Relaxed structures from a DFT study of an adlayer of NH2 on Ru(10-15)

They can include metastable forms and reference structures, such as a clean host or a free molecule. Learned potentials proposed many of the starting structures, and made any amorphous part.

A slab (H36N18Ru80), relaxed in rev-vdW-DF2 with the first 40 atoms held:
134
Lattice="12.5651 0 0 -1.1695 10.7792 0 0 0 22.5" pbc="T T F"
Ru 6.883 0.747 6
Ru 6.591 3.442 6
Ru 6.299 6.136 6
Ru 6.006 8.831 6
Ru 0.308 0.034 6.134
Ru 0.016 2.728 6.134
Ru -0.276 5.423 6.134
Ru -0.569 8.118 6.134
Ru 4.544 1.856 6.804
Ru 4.252 4.551 6.804
Ru 3.96 7.246 6.804
Ru 3.667 9.941 6.804
Ru 10.535 1.143 6.937
Ru 10.242 3.838 6.937
Ru 9.95 6.533 6.937
Ru 9.657 9.227 6.937
Ru 2.498 0.271 7.607
Ru 2.205 2.966 7.607
Ru 1.913 5.661 7.607
Ru 1.621 8.355 7.607
Ru 8.196 2.252 7.741
Ru 7.903 4.947 7.741
Ru 7.611 7.642 7.741
Ru 7.318 10.337 7.741
Ru 0.159 1.381 8.411
Ru -0.134 4.075 8.411
Ru -0.426 6.77 8.411
Ru -0.718 9.465 8.411
Ru 6.149 0.667 8.544
Ru 5.857 3.362 8.544
Ru 5.564 6.057 8.544
Ru 5.272 8.752 8.544
Ru 10.385 2.49 9.214
Ru 10.092 5.185 9.214
Ru 9.8 7.88 9.214
Ru 9.508 10.574 9.214
Ru 3.81 1.777 9.348
Ru 3.518 4.471 9.348
Ru 3.225 7.166 9.348
Ru 2.933 9.861 9.348
Ru 8.327 0.911 10.031
Ru 8.047 3.578 9.984
Ru 7.743 6.305 10.034
Ru 7.475 8.97 9.974
Ru 1.757 0.153 10.141
Ru 1.461 2.876 10.104
Ru 0.879 8.263 10.135
Ru 1.162 5.56 10.163
Ru 5.963 1.991 10.816
Ru 5.686 4.729 10.828
Ru 5.377 7.372 10.823
Ru 5.098 10.115 10.807
Ru 11.949 1.278 10.929
Ru 11.704 3.976 10.92
Ru 11.443 6.695 10.934
Ru 11.136 9.39 10.966
Ru 3.922 0.469 11.579
Ru 3.63 3.128 11.561
Ru 3.355 5.87 11.603
Ru 3.052 8.505 11.556
Ru 9.349 5.095 11.65
Ru 8.751 10.49 11.656
Ru 9.539 2.389 11.805
Ru 8.983 7.789 11.808
Ru 1.525 1.57 12.297
Ru 7.26 3.568 12.412
Ru 6.695 8.954 12.384
Ru 1.241 4.165 12.534
Ru 0.966 6.783 12.568
Ru 0.696 9.677 12.591
Ru 7.612 0.722 12.701
Ru 7.061 6.117 12.693
Ru 11.363 5.29 13.088
Ru 11.748 2.601 13.163
Ru 11.215 7.979 13.16
Ru 10.982 10.726 13.156
Ru 4.831 4.63 13.347
Ru 4.266 9.993 13.302
Ru 5.314 1.931 13.417
Ru 4.817 7.372 13.47
N 9.859 2.391 13.842
N 9.341 7.809 13.845
N 1.995 2.751 13.914
N 1.524 8.279 13.86
H 2.544 8.284 13.971
N 7.249 10.077 14.027
H 3.001 2.833 14.064
N 7.814 4.68 14.077
N 1.26 5.441 14.143
H 9.633 1.517 14.32
H 9.119 6.946 14.346
H 9.525 3.192 14.386
H 8.794 4.842 14.407
H 9.058 8.635 14.384
H 8.245 10.222 14.375
N 0.057 10.527 14.403
H 3.384 0.362 14.482
N 7.035 1.571 14.523
H 2.182 5.263 14.541
N 6.603 7.081 14.484
N 4.399 0.477 14.563
H 7.134 7.919 14.739
H 1.605 0.609 14.806
H 7.553 2.395 14.847
H 1.401 2.842 14.766
N 4.162 5.973 14.819
H 1.024 8.261 14.762
N 4.953 3.307 14.929
H 7.204 4.657 14.905
H 0.55 5.231 14.857
H 6.642 10.042 14.856
N 9.825 10.518 14.9
N 10.577 5.159 14.956
N 4.48 8.79 14.968
H 3.207 6.175 15.128
H -0.084 9.776 15.108
N 12.268 2.611 15.235
N -0.819 8.003 15.229
H 6.959 0.908 15.308
H 6.584 6.456 15.305
H 10.96 0.649 15.372
H 0 1.664 15.5
H 4.109 3.224 15.508
H 10.531 6.039 15.476
H -0.368 7.119 15.493
H 10.362 9.927 15.546
H 4.674 0.446 15.554
H 5.749 3.348 15.582
H 10.978 4.453 15.577
H 3.647 8.718 15.563
H 5.291 8.823 15.602
H 4.726 5.93 15.679
H 11.456 2.771 15.846
H 10.923 8.054 15.844

A slab (H36N18Ru80), relaxed in rev-vdW-DF2 with the first 40 atoms held:
134
Lattice="12.5651 0 0 -1.1695 10.7792 0 0 0 22.5" pbc="T T F"
Ru 6.883 0.747 6
Ru 6.591 3.442 6
Ru 6.299 6.136 6
Ru 6.006 8.831 6
Ru 0.308 0.034 6.134
Ru 0.016 2.728 6.134
Ru -0.276 5.423 6.134
Ru -0.569 8.118 6.134
Ru 4.544 1.856 6.804
Ru 4.252 4.551 6.804
Ru 3.96 7.246 6.804
Ru 3.667 9.941 6.804
Ru 10.535 1.143 6.937
Ru 10.242 3.838 6.937
Ru 9.95 6.533 6.937
Ru 9.657 9.227 6.937
Ru 2.498 0.271 7.607
Ru 2.205 2.966 7.607
Ru 1.913 5.661 7.607
Ru 1.621 8.355 7.607
Ru 8.196 2.252 7.741
Ru 7.903 4.947 7.741
Ru 7.611 7.642 7.741
Ru 7.318 10.337 7.741
Ru 0.159 1.381 8.411
Ru -0.134 4.075 8.411
Ru -0.426 6.77 8.411
Ru -0.718 9.465 8.411
Ru 6.149 0.667 8.544
Ru 5.857 3.362 8.544
Ru 5.564 6.057 8.544
Ru 5.272 8.752 8.544
Ru 10.385 2.49 9.214
Ru 10.092 5.185 9.214
Ru 9.8 7.88 9.214
Ru 9.508 10.574 9.214
Ru 3.81 1.777 9.348
Ru 3.518 4.471 9.348
Ru 3.225 7.166 9.348
Ru 2.933 9.861 9.348
Ru 7.735 6.283 10.03
Ru 7.444 9.002 10.037
Ru 1.738 0.184 10.101
Ru 8.324 0.902 10.065
Ru 1.448 2.883 10.094
Ru 8.031 3.593 10.052
Ru 1.174 5.585 10.11
Ru 0.881 8.271 10.114
Ru 5.994 2.008 10.833
Ru 5.703 4.699 10.822
Ru 5.445 7.408 10.814
Ru 5.103 10.098 10.834
Ru 11.401 6.694 10.948
Ru 11.976 1.314 11.009
Ru 11.684 3.988 11.012
Ru 11.101 9.423 10.963
Ru 3.905 0.394 11.507
Ru 3.624 3.117 11.499
Ru 3.358 5.855 11.52
Ru 3.064 8.469 11.524
Ru 9.073 7.8 11.629
Ru 9.693 2.415 11.671
Ru 9.369 5.115 11.671
Ru 8.792 10.512 11.667
Ru 1.693 1.546 12.277
Ru 1.411 4.246 12.279
Ru 1.016 6.904 12.339
Ru 0.788 9.591 12.31
Ru 7.084 6.216 12.636
Ru 6.793 8.909 12.647
Ru 7.63 0.827 12.68
Ru 7.358 3.52 12.669
Ru 11.129 8.022 13.189
Ru 11.594 5.523 13.269
Ru 4.639 7.304 13.331
Ru 5.021 1.878 13.389
Ru 12.029 2.645 13.358
Ru 4.803 4.583 13.365
Ru 4.133 9.955 13.398
Ru 11.078 10.76 13.367
N 2.96 1.655 13.944
N 2.737 4.543 13.912
H 9 9.292 13.971
N 2.091 9.491 14
N 7.676 4.924 14.134
N 7.431 7.604 14.115
H 10.044 1.115 14.166
N 7.913 2.224 14.17
H 9.844 3.794 14.158
H 2.596 5.529 14.152
N 6.973 10.3 14.183
H 2.091 8.502 14.285
N 9.979 9.298 14.271
N 11.025 1.229 14.428
N 10.828 3.955 14.379
N 0.684 6.396 14.399
H 8.401 7.694 14.427
H 2.715 0.831 14.505
H 2.597 2.428 14.511
H 8.639 5.04 14.462
H 8.85 2.342 14.572
H 7.882 10.446 14.636
H 2.346 3.972 14.693
N 10.628 6.666 14.68
H 1.725 10.028 14.803
N 5.291 0.548 14.936
N 5.059 3.262 14.916
N 4.839 5.972 14.879
H 9.632 6.513 14.863
N 4.502 8.609 14.908
H 6.28 10.21 14.933
H 7.258 2.15 14.957
H 7.069 4.853 14.96
H 1.162 5.704 14.984
H 0.383 7.169 15.006
H 6.837 7.544 14.954
N 0.635 2.866 15.135
N -0.402 10.62 15.209
H 10.077 9.257 15.295
H -0.183 9.622 15.342
H 11.151 1.276 15.45
H 10.961 3.987 15.399
H 6.119 0.643 15.54
H 0.855 1.912 15.458
H 4.247 3.202 15.543
H 5.891 3.353 15.515
H 4.03 5.896 15.51
H 5.669 6.072 15.482
H 3.694 8.478 15.53
H 5.33 8.683 15.518
H 4.477 0.488 15.562
H 11.116 6.652 15.585
H 0.068 3.284 15.89
H 0.122 0.049 15.989

A slab (H36N18Ru80), relaxed in rev-vdW-DF2 with the first 40 atoms held:
134
Lattice="12.5651 0 0 -1.1695 10.7792 0 0 0 22.5" pbc="T T F"
Ru 6.883 0.747 6
Ru 6.591 3.442 6
Ru 6.299 6.136 6
Ru 6.006 8.831 6
Ru 0.308 0.034 6.134
Ru 0.016 2.728 6.134
Ru -0.276 5.423 6.134
Ru -0.569 8.118 6.134
Ru 4.544 1.856 6.804
Ru 4.252 4.551 6.804
Ru 3.96 7.246 6.804
Ru 3.667 9.941 6.804
Ru 10.535 1.143 6.937
Ru 10.242 3.838 6.937
Ru 9.95 6.533 6.937
Ru 9.657 9.227 6.937
Ru 2.498 0.271 7.607
Ru 2.205 2.966 7.607
Ru 1.913 5.661 7.607
Ru 1.621 8.355 7.607
Ru 8.196 2.252 7.741
Ru 7.903 4.947 7.741
Ru 7.611 7.642 7.741
Ru 7.318 10.337 7.741
Ru 0.159 1.381 8.411
Ru -0.134 4.075 8.411
Ru -0.426 6.77 8.411
Ru -0.718 9.465 8.411
Ru 6.149 0.667 8.544
Ru 5.857 3.362 8.544
Ru 5.564 6.057 8.544
Ru 5.272 8.752 8.544
Ru 10.385 2.49 9.214
Ru 10.092 5.185 9.214
Ru 9.8 7.88 9.214
Ru 9.508 10.574 9.214
Ru 3.81 1.777 9.348
Ru 3.518 4.471 9.348
Ru 3.225 7.166 9.348
Ru 2.933 9.861 9.348
Ru 8.021 3.599 10.044
Ru 7.744 6.289 10.042
Ru 7.448 8.997 10.048
Ru 1.737 0.185 10.102
Ru 8.319 0.9 10.058
Ru 1.454 2.879 10.096
Ru 1.17 5.582 10.105
Ru 0.868 8.268 10.112
Ru 5.991 2.009 10.83
Ru 5.691 4.709 10.823
Ru 5.446 7.407 10.82
Ru 5.108 10.1 10.829
Ru 11.714 3.99 10.93
Ru 11.974 1.28 10.981
Ru 11.381 6.722 10.971
Ru 11.096 9.387 11.014
Ru 3.9 0.424 11.504
Ru 3.636 3.107 11.494
Ru 3.357 5.86 11.521
Ru 3.048 8.465 11.529
Ru 9.672 2.428 11.653
Ru 9.376 5.096 11.659
Ru 9.084 7.808 11.661
Ru 8.792 10.503 11.67
Ru 1.661 1.554 12.294
Ru 1.422 4.226 12.292
Ru 1.017 6.902 12.343
Ru 0.793 9.616 12.301
Ru 7.32 3.522 12.648
Ru 7.104 6.226 12.648
Ru 7.638 0.85 12.671
Ru 6.794 8.916 12.654
Ru 11.926 2.767 13.169
Ru 11.599 5.26 13.159
Ru 4.657 7.325 13.339
Ru 11.048 10.77 13.345
Ru 5.046 1.904 13.389
Ru 4.761 4.61 13.382
Ru 11.278 8.079 13.382
Ru 4.126 9.99 13.392
N 2.968 1.682 13.944
H 9.985 1.149 14.03
N 2.7 4.488 13.959
H 9.003 9.287 14.001
N 2.076 9.644 13.974
N 8 2.271 14.124
N 7.681 4.893 14.126
H 9.406 6.371 14.142
N 7.415 7.617 14.142
N 6.964 10.32 14.179
N 10.943 1.382 14.295
H 2.287 5.439 14.266
N 10.406 6.414 14.337
N 1.646 6.821 14.277
H 1.984 8.67 14.29
N 9.963 9.335 14.346
H 8.954 2.508 14.421
H 8.656 4.84 14.443
H 2.611 7.181 14.371
H 2.663 2.492 14.478
H 8.363 7.73 14.518
H 2.774 0.89 14.559
H 7.877 10.462 14.626
H 1.651 10.186 14.745
H 2.57 3.911 14.809
N 12.115 4.067 14.812
N 5.332 0.578 14.934
N 5.094 3.283 14.92
N 4.801 5.993 14.894
H 6.779 7.541 14.946
N 4.484 8.645 14.908
H 6.275 10.232 14.933
H 7.412 2.193 14.964
H 7.074 4.851 14.955
H 0.941 7.248 14.95
N 0.692 0.27 15.194
H 0.467 4.295 15.209
H 0.814 1.285 15.314
H 11.063 1.414 15.316
H 10.593 6.348 15.346
N -0.393 8.17 15.277
H -0.076 9.14 15.431
H 10.012 9.346 15.376
H 6.17 0.682 15.522
H 5.947 3.372 15.488
H 3.971 5.939 15.498
H 5.62 6.056 15.516
H 3.677 8.529 15.534
H 5.31 8.742 15.518
H 4.531 0.504 15.576
H 4.313 3.189 15.586
H 11.438 3.986 15.58
H 0.053 0.009 15.962
H 11.486 7.981 16.021

A slab (H40N20Ru80), relaxed in rev-vdW-DF2 with the first 40 atoms held:
140
Lattice="12.5651 0 0 -1.1695 10.7792 0 0 0 22.5" pbc="T T F"
Ru 6.883 0.747 6
Ru 6.591 3.442 6
Ru 6.299 6.136 6
Ru 6.006 8.831 6
Ru 0.308 0.034 6.134
Ru 0.016 2.728 6.134
Ru -0.276 5.423 6.134
Ru -0.569 8.118 6.134
Ru 4.544 1.856 6.804
Ru 4.252 4.551 6.804
Ru 3.96 7.246 6.804
Ru 3.667 9.941 6.804
Ru 10.535 1.143 6.937
Ru 10.242 3.838 6.937
Ru 9.95 6.533 6.937
Ru 9.657 9.227 6.937
Ru 2.498 0.271 7.607
Ru 2.205 2.966 7.607
Ru 1.913 5.661 7.607
Ru 1.621 8.355 7.607
Ru 8.196 2.252 7.741
Ru 7.903 4.947 7.741
Ru 7.611 7.642 7.741
Ru 7.318 10.337 7.741
Ru 0.159 1.381 8.411
Ru -0.134 4.075 8.411
Ru -0.426 6.77 8.411
Ru -0.718 9.465 8.411
Ru 6.149 0.667 8.544
Ru 5.857 3.362 8.544
Ru 5.564 6.057 8.544
Ru 5.272 8.752 8.544
Ru 10.385 2.49 9.214
Ru 10.092 5.185 9.214
Ru 9.8 7.88 9.214
Ru 9.508 10.574 9.214
Ru 3.81 1.777 9.348
Ru 3.518 4.471 9.348
Ru 3.225 7.166 9.348
Ru 2.933 9.861 9.348
Ru 1.744 0.188 10.097
Ru 8.32 0.901 10.058
Ru 1.451 2.882 10.097
Ru 8.028 3.596 10.058
Ru 1.159 5.577 10.096
Ru 7.736 6.291 10.058
Ru 0.867 8.272 10.096
Ru 7.443 8.986 10.057
Ru 5.997 2.014 10.831
Ru 5.704 4.708 10.831
Ru 5.412 7.403 10.831
Ru 5.119 10.098 10.832
Ru 11.976 1.304 11.007
Ru 11.683 3.999 11.008
Ru 11.39 6.694 11.007
Ru 11.098 9.389 11.007
Ru 3.925 0.426 11.489
Ru 3.633 3.121 11.489
Ru 3.34 5.816 11.489
Ru 3.048 8.511 11.489
Ru 9.668 2.41 11.66
Ru 9.376 5.105 11.66
Ru 9.084 7.799 11.66
Ru 8.791 10.494 11.66
Ru 1.69 1.544 12.271
Ru 1.398 4.239 12.271
Ru 1.105 6.934 12.27
Ru 0.813 9.629 12.271
Ru 7.628 0.822 12.688
Ru 7.335 3.517 12.688
Ru 7.043 6.212 12.688
Ru 6.751 8.907 12.688
Ru 11.945 2.671 13.335
Ru 11.653 5.366 13.335
Ru 11.36 8.061 13.335
Ru 11.068 10.756 13.335
Ru 5.046 1.907 13.392
Ru 4.753 4.602 13.392
Ru 4.46 7.297 13.392
Ru 4.168 9.992 13.392
H 9.949 1.084 13.94
H 9.657 3.778 13.939
H 9.364 6.473 13.939
H 9.072 9.167 13.938
N 2.955 1.782 13.964
N 2.661 4.477 13.964
N 2.368 7.173 13.963
N 2.077 9.867 13.964
H 3.011 0.053 14.145
H 2.722 2.747 14.146
H 2.429 5.442 14.146
H 2.135 8.138 14.143
N 7.898 2.216 14.184
N 7.608 4.911 14.183
N 7.313 7.605 14.184
N 7.022 10.3 14.184
N 10.906 1.192 14.285
N 10.614 3.886 14.285
N 10.321 6.581 14.285
N 10.029 9.276 14.285
H 8.832 2.32 14.595
H 8.542 5.015 14.592
H 8.247 7.71 14.594
H 7.957 10.404 14.593
H 2.625 1.304 14.827
H 2.327 4 14.826
H 2.035 6.696 14.826
H 1.747 9.389 14.827
N 5.363 0.581 14.931
N 5.07 3.276 14.931
N 4.777 5.971 14.931
N 4.484 8.665 14.931
H 7.236 2.148 14.966
H 6.947 4.843 14.966
H 6.652 7.537 14.966
H 6.362 10.231 14.966
N 0.677 0.081 15.154
N 0.386 2.775 15.153
N 0.093 5.471 15.154
N -0.2 8.166 15.154
H 10.958 1.216 15.316
H 0.829 1.839 15.278
H 10.665 3.91 15.316
H 0.536 4.535 15.28
H 10.372 6.605 15.316
H 0.244 7.23 15.279
H 10.079 9.299 15.315
H -0.049 9.923 15.278
H 6.199 0.674 15.523
H 5.907 3.372 15.522
H 5.614 6.067 15.523
H 5.319 8.761 15.524
H 4.562 0.485 15.568
H 4.27 3.18 15.569
H 3.976 5.875 15.57
H 3.682 8.569 15.568
H -0.011 0.13 15.923
H -0.303 2.825 15.923
H -0.595 5.522 15.924
H -0.888 8.215 15.924

A slab (H40N20Ru80), relaxed in rev-vdW-DF2 with the first 40 atoms held:
140
Lattice="12.5651 0 0 -1.1695 10.7792 0 0 0 22.5" pbc="T T F"
Ru 6.883 0.747 6
Ru 6.591 3.442 6
Ru 6.299 6.136 6
Ru 6.006 8.831 6
Ru 0.308 0.034 6.134
Ru 0.016 2.728 6.134
Ru -0.276 5.423 6.134
Ru -0.569 8.118 6.134
Ru 4.544 1.856 6.804
Ru 4.252 4.551 6.804
Ru 3.96 7.246 6.804
Ru 3.667 9.941 6.804
Ru 10.535 1.143 6.937
Ru 10.242 3.838 6.937
Ru 9.95 6.533 6.937
Ru 9.657 9.227 6.937
Ru 2.498 0.271 7.607
Ru 2.205 2.966 7.607
Ru 1.913 5.661 7.607
Ru 1.621 8.355 7.607
Ru 8.196 2.252 7.741
Ru 7.903 4.947 7.741
Ru 7.611 7.642 7.741
Ru 7.318 10.337 7.741
Ru 0.159 1.381 8.411
Ru -0.134 4.075 8.411
Ru -0.426 6.77 8.411
Ru -0.718 9.465 8.411
Ru 6.149 0.667 8.544
Ru 5.857 3.362 8.544
Ru 5.564 6.057 8.544
Ru 5.272 8.752 8.544
Ru 10.385 2.49 9.214
Ru 10.092 5.185 9.214
Ru 9.8 7.88 9.214
Ru 9.508 10.574 9.214
Ru 3.81 1.777 9.348
Ru 3.518 4.471 9.348
Ru 3.225 7.166 9.348
Ru 2.933 9.861 9.348
Ru 8.32 0.907 10.041
Ru 8.032 3.597 10.048
Ru 7.439 8.972 10.037
Ru 1.753 0.178 10.141
Ru 1.452 2.902 10.101
Ru 1.16 5.594 10.109
Ru 7.742 6.285 10.054
Ru 0.859 8.307 10.118
Ru 5.998 2.015 10.824
Ru 5.702 4.708 10.828
Ru 5.404 7.403 10.835
Ru 5.131 10.095 10.824
Ru 11.982 1.312 10.965
Ru 11.692 3.99 11.012
Ru 11.401 6.693 11.004
Ru 11.096 9.366 10.956
Ru 3.954 0.413 11.5
Ru 3.635 3.134 11.49
Ru 3.34 5.813 11.494
Ru 3.04 8.538 11.503
Ru 9.39 5.096 11.65
Ru 8.754 10.484 11.64
Ru 9.678 2.409 11.652
Ru 9.086 7.782 11.653
Ru 1.695 1.591 12.278
Ru 1.399 4.267 12.291
Ru 1.084 6.965 12.294
Ru 0.816 9.736 12.586
Ru 7.664 0.827 12.678
Ru 7.354 3.517 12.676
Ru 7.051 6.21 12.675
Ru 6.785 8.91 12.675
Ru 10.969 10.711 13.153
Ru 11.958 2.586 13.347
Ru 11.661 5.323 13.339
Ru 5.128 1.93 13.364
Ru 4.751 4.574 13.397
Ru 4.483 7.278 13.389
Ru 11.307 7.936 13.354
Ru 4.304 9.975 13.372
N 3.116 1.6 13.941
H 9.682 3.75 13.914
H 9.324 6.357 13.908
H 9.931 1.065 13.958
N 2.704 4.268 14.021
N 2.39 6.967 13.995
H 9.077 9.162 14.045
N 2.367 9.621 14.014
H 3.153 0.599 14.081
H 2.292 5.96 14.053
H 2.334 8.611 14.123
N 7.947 2.225 14.167
H 2.457 3.306 14.229
N 7.599 4.903 14.178
N 7.366 7.599 14.159
N 7.08 10.303 14.169
N 10.902 1.127 14.27
N 10.637 3.825 14.277
N 10.266 6.484 14.287
N 10.062 9.251 14.293
N -0.041 10.435 14.397
H 8.311 7.676 14.549
H 8.884 2.337 14.569
H 8.528 4.979 14.604
H 8.017 10.411 14.569
H 1.585 0.464 14.821
N 5.49 0.587 14.892
H 2.841 1.992 14.862
N 5.133 3.261 14.932
H 2.448 4.739 14.906
N 4.788 5.952 14.925
H 2.015 7.281 14.91
N 4.633 8.652 14.928
H 7.296 2.161 14.959
H 6.928 4.831 14.95
H 6.724 7.514 14.956
H -0.048 9.565 15.023
H 2.122 9.982 14.953
H 6.432 10.224 14.961
N 0.393 2.523 15.236
N 0.098 5.363 15.187
H 10.998 1.1 15.296
H 10.668 3.846 15.308
H 0.615 4.479 15.282
H 10.292 6.491 15.318
N -0.353 8.032 15.265
H 10.194 9.357 15.308
H 0.151 7.126 15.374
H 6.332 0.692 15.474
H 0.447 1.541 15.536
H 5.971 3.364 15.523
H 5.629 6.044 15.512
H 5.492 8.704 15.49
H 4.703 0.512 15.552
H 4.335 3.163 15.574
H 3.988 5.902 15.57
H 3.854 8.609 15.599
H -0.228 2.938 15.949
H 11.969 5.33 15.952
H 11.482 8.006 15.995

A slab (H40N20Ru80), relaxed in rev-vdW-DF2 with the first 40 atoms held:
140
Lattice="12.5651 0 0 -1.1695 10.7792 0 0 0 22.5" pbc="T T F"
Ru 6.883 0.747 6
Ru 6.591 3.442 6
Ru 6.299 6.136 6
Ru 6.006 8.831 6
Ru 0.308 0.034 6.134
Ru 0.016 2.728 6.134
Ru -0.276 5.423 6.134
Ru -0.569 8.118 6.134
Ru 4.544 1.856 6.804
Ru 4.252 4.551 6.804
Ru 3.96 7.246 6.804
Ru 3.667 9.941 6.804
Ru 10.535 1.143 6.937
Ru 10.242 3.838 6.937
Ru 9.95 6.533 6.937
Ru 9.657 9.227 6.937
Ru 2.498 0.271 7.607
Ru 2.205 2.966 7.607
Ru 1.913 5.661 7.607
Ru 1.621 8.355 7.607
Ru 8.196 2.252 7.741
Ru 7.903 4.947 7.741
Ru 7.611 7.642 7.741
Ru 7.318 10.337 7.741
Ru 0.159 1.381 8.411
Ru -0.134 4.075 8.411
Ru -0.426 6.77 8.411
Ru -0.718 9.465 8.411
Ru 6.149 0.667 8.544
Ru 5.857 3.362 8.544
Ru 5.564 6.057 8.544
Ru 5.272 8.752 8.544
Ru 10.385 2.49 9.214
Ru 10.092 5.185 9.214
Ru 9.8 7.88 9.214
Ru 9.508 10.574 9.214
Ru 3.81 1.777 9.348
Ru 3.518 4.471 9.348
Ru 3.225 7.166 9.348
Ru 2.933 9.861 9.348
Ru 7.737 6.285 10.039
Ru 7.446 8.992 10.042
Ru 1.735 0.19 10.093
Ru 8.316 0.898 10.056
Ru 1.446 2.888 10.093
Ru 8.023 3.595 10.056
Ru 1.161 5.587 10.108
Ru 0.865 8.276 10.105
Ru 5.995 2.011 10.829
Ru 5.698 4.703 10.826
Ru 5.45 7.406 10.812
Ru 5.109 10.099 10.827
Ru 11.973 1.307 10.997
Ru 11.685 3.994 11
Ru 11.389 6.692 11.003
Ru 11.099 9.386 10.997
Ru 3.906 0.425 11.494
Ru 3.619 3.114 11.494
Ru 3.345 5.855 11.517
Ru 3.056 8.472 11.517
Ru 9.076 7.798 11.644
Ru 9.663 2.408 11.654
Ru 9.366 5.098 11.655
Ru 8.786 10.493 11.656
Ru 1.685 1.551 12.265
Ru 1.399 4.243 12.278
Ru 1.057 6.939 12.323
Ru 0.809 9.639 12.283
Ru 7.62 0.827 12.682
Ru 7.333 3.508 12.681
Ru 7.084 6.221 12.652
Ru 6.785 8.91 12.652
Ru 11.934 2.664 13.325
Ru 11.6 5.343 13.337
Ru 4.665 7.295 13.329
Ru 11.054 10.744 13.321
Ru 5.022 1.88 13.391
Ru 4.737 4.589 13.383
Ru 11.281 8.044 13.357
Ru 4.133 9.985 13.38
H 9.932 1.071 13.908
N 2.951 1.68 13.927
H 9.619 3.732 13.926
N 2.669 4.473 13.946
H 9.288 6.411 13.862
H 8.995 9.245 13.904
N 2.093 9.658 13.939
N 7.877 2.209 14.188
N 7.567 4.902 14.176
H 2.398 5.426 14.216
N 10.229 6.542 14.244
N 1.752 7.058 14.214
N 7.379 7.617 14.151
N 6.957 10.294 14.185
N 10.888 1.183 14.262
N 10.574 3.851 14.277
H 2.784 7.003 14.287
H 1.959 8.656 14.258
N 9.953 9.301 14.257
H 2.654 2.506 14.436
H 2.67 0.91 14.544
H 8.806 2.301 14.613
H 8.494 4.979 14.609
H 8.316 7.729 14.554
H 7.871 10.422 14.635
H 1.747 10.22 14.729
H 2.354 3.913 14.759
H 1.175 6.379 14.831
N 5.31 0.553 14.938
N 5.025 3.259 14.926
H 6.887 4.831 14.94
N 4.807 5.974 14.907
H 6.722 7.55 14.938
N 4.446 8.621 14.884
H 6.268 10.202 14.938
H 7.204 2.134 14.959
N 0.652 0.05 15.127
N 0.379 2.741 15.147
H 0.879 1.834 15.24
N -0.032 5.412 15.182
N -0.496 8.209 15.243
H 10.93 1.196 15.293
H 10.627 3.877 15.306
H 10.24 6.523 15.277
H 0.429 7.778 15.343
H 10.011 9.345 15.285
H -0.283 9.8 15.312
H 0.367 4.464 15.358
H 6.139 0.646 15.542
H 5.857 3.351 15.524
H 3.996 5.919 15.537
H 5.637 6.048 15.515
H 3.609 8.489 15.467
H 5.242 8.725 15.529
H 4.499 0.478 15.566
H 4.221 3.173 15.561
H -0.028 0.251 15.881
H 12.256 2.712 15.918
H 11.891 5.631 15.957
H 11.466 7.861 15.999
